Relaxed structures from a DFT study of Sb on Pt's site in Pt (Fm-3m)

They can include metastable forms and reference structures, such as a clean host or a free molecule. Learned potentials proposed many of the starting structures, and made any amorphous part.

A periodic cell (Pt107Sb, net moment 20.7 μB), relaxed in r2SCAN:
108
Lattice="0 0 11.821 11.821 0 0 0 11.821 0" pbc="T T T"
Pt 0.018 0 0
Pt 3.922 0 0
Sb 7.881 0 0
Pt 1.97 1.978 0
Pt 5.902 1.979 0
Pt 9.86 1.979 0
Pt 0.013 3.954 0
Pt 3.927 3.954 0
Pt 7.881 3.959 0
Pt 1.97 5.91 0
Pt 5.903 5.91 0
Pt 9.859 5.91 0
Pt 0.013 7.867 0
Pt 3.927 7.867 0
Pt 7.881 7.862 0
Pt 1.97 9.843 0
Pt 5.902 9.842 0
Pt 9.86 9.842 0
Pt 1.97 0 1.978
Pt 5.902 0 1.979
Pt 9.86 0 1.979
Pt 0.003 1.971 1.971
Pt 3.938 1.971 1.971
Pt 7.881 1.979 1.979
Pt 1.97 3.942 1.976
Pt 5.91 3.943 1.971
Pt 9.852 3.943 1.971
Pt 0.002 5.91 1.976
Pt 3.939 5.91 1.976
Pt 7.881 5.91 1.978
Pt 1.97 7.879 1.976
Pt 5.91 7.878 1.971
Pt 9.852 7.878 1.971
Pt 7.881 9.842 1.979
Pt 0.003 9.85 1.971
Pt 3.938 9.85 1.971
Pt 1.97 1.976 3.942
Pt 5.91 1.971 3.943
Pt 9.852 1.971 3.943
Pt -0.001 3.939 3.939
Pt 3.941 3.939 3.939
Pt 1.97 5.91 3.942
Pt 5.905 5.91 3.942
Pt 9.856 5.91 3.942
Pt -0.001 7.882 3.939
Pt 3.941 7.882 3.939
Pt 1.97 9.845 3.942
Pt 5.91 9.85 3.943
Pt 9.852 9.85 3.943
Pt 0.013 0 3.954
Pt 3.927 0 3.954
Pt 7.881 0 3.959
Pt 7.881 3.954 3.954
Pt 7.881 7.867 3.954
Pt 1.97 0 5.91
Pt 5.903 0 5.91
Pt 9.859 0 5.91
Pt 0.002 1.976 5.91
Pt 3.939 1.976 5.91
Pt 7.881 1.978 5.91
Pt 1.97 3.942 5.91
Pt 5.905 3.942 5.91
Pt 9.856 3.942 5.91
Pt 0.002 5.91 5.91
Pt 3.938 5.91 5.91
Pt 7.881 5.91 5.91
Pt 1.97 7.879 5.91
Pt 5.905 7.879 5.91
Pt 9.856 7.879 5.91
Pt 0.002 9.845 5.91
Pt 3.939 9.845 5.91
Pt 7.881 9.843 5.91
Pt 0.013 0 7.867
Pt 3.927 0 7.867
Pt 7.881 0 7.862
Pt 1.97 1.976 7.879
Pt 5.91 1.971 7.878
Pt 9.852 1.971 7.878
Pt -0.001 3.939 7.882
Pt 3.941 3.939 7.882
Pt 7.881 3.954 7.867
Pt 1.97 5.91 7.879
Pt 5.905 5.91 7.879
Pt 9.856 5.91 7.879
Pt -0.001 7.882 7.882
Pt 3.941 7.882 7.882
Pt 7.881 7.867 7.867
Pt 1.97 9.845 7.879
Pt 5.91 9.85 7.878
Pt 9.852 9.85 7.878
Pt 1.97 0 9.843
Pt 5.902 0 9.842
Pt 9.86 0 9.842
Pt 7.881 1.979 9.842
Pt 1.97 3.942 9.845
Pt 0.002 5.91 9.845
Pt 3.939 5.91 9.845
Pt 7.881 5.91 9.843
Pt 1.97 7.879 9.845
Pt 7.881 9.842 9.842
Pt 0.003 1.971 9.85
Pt 3.938 1.971 9.85
Pt 5.91 3.943 9.85
Pt 9.852 3.943 9.85
Pt 5.91 7.878 9.85
Pt 9.852 7.878 9.85
Pt 0.003 9.85 9.85
Pt 3.938 9.85 9.85
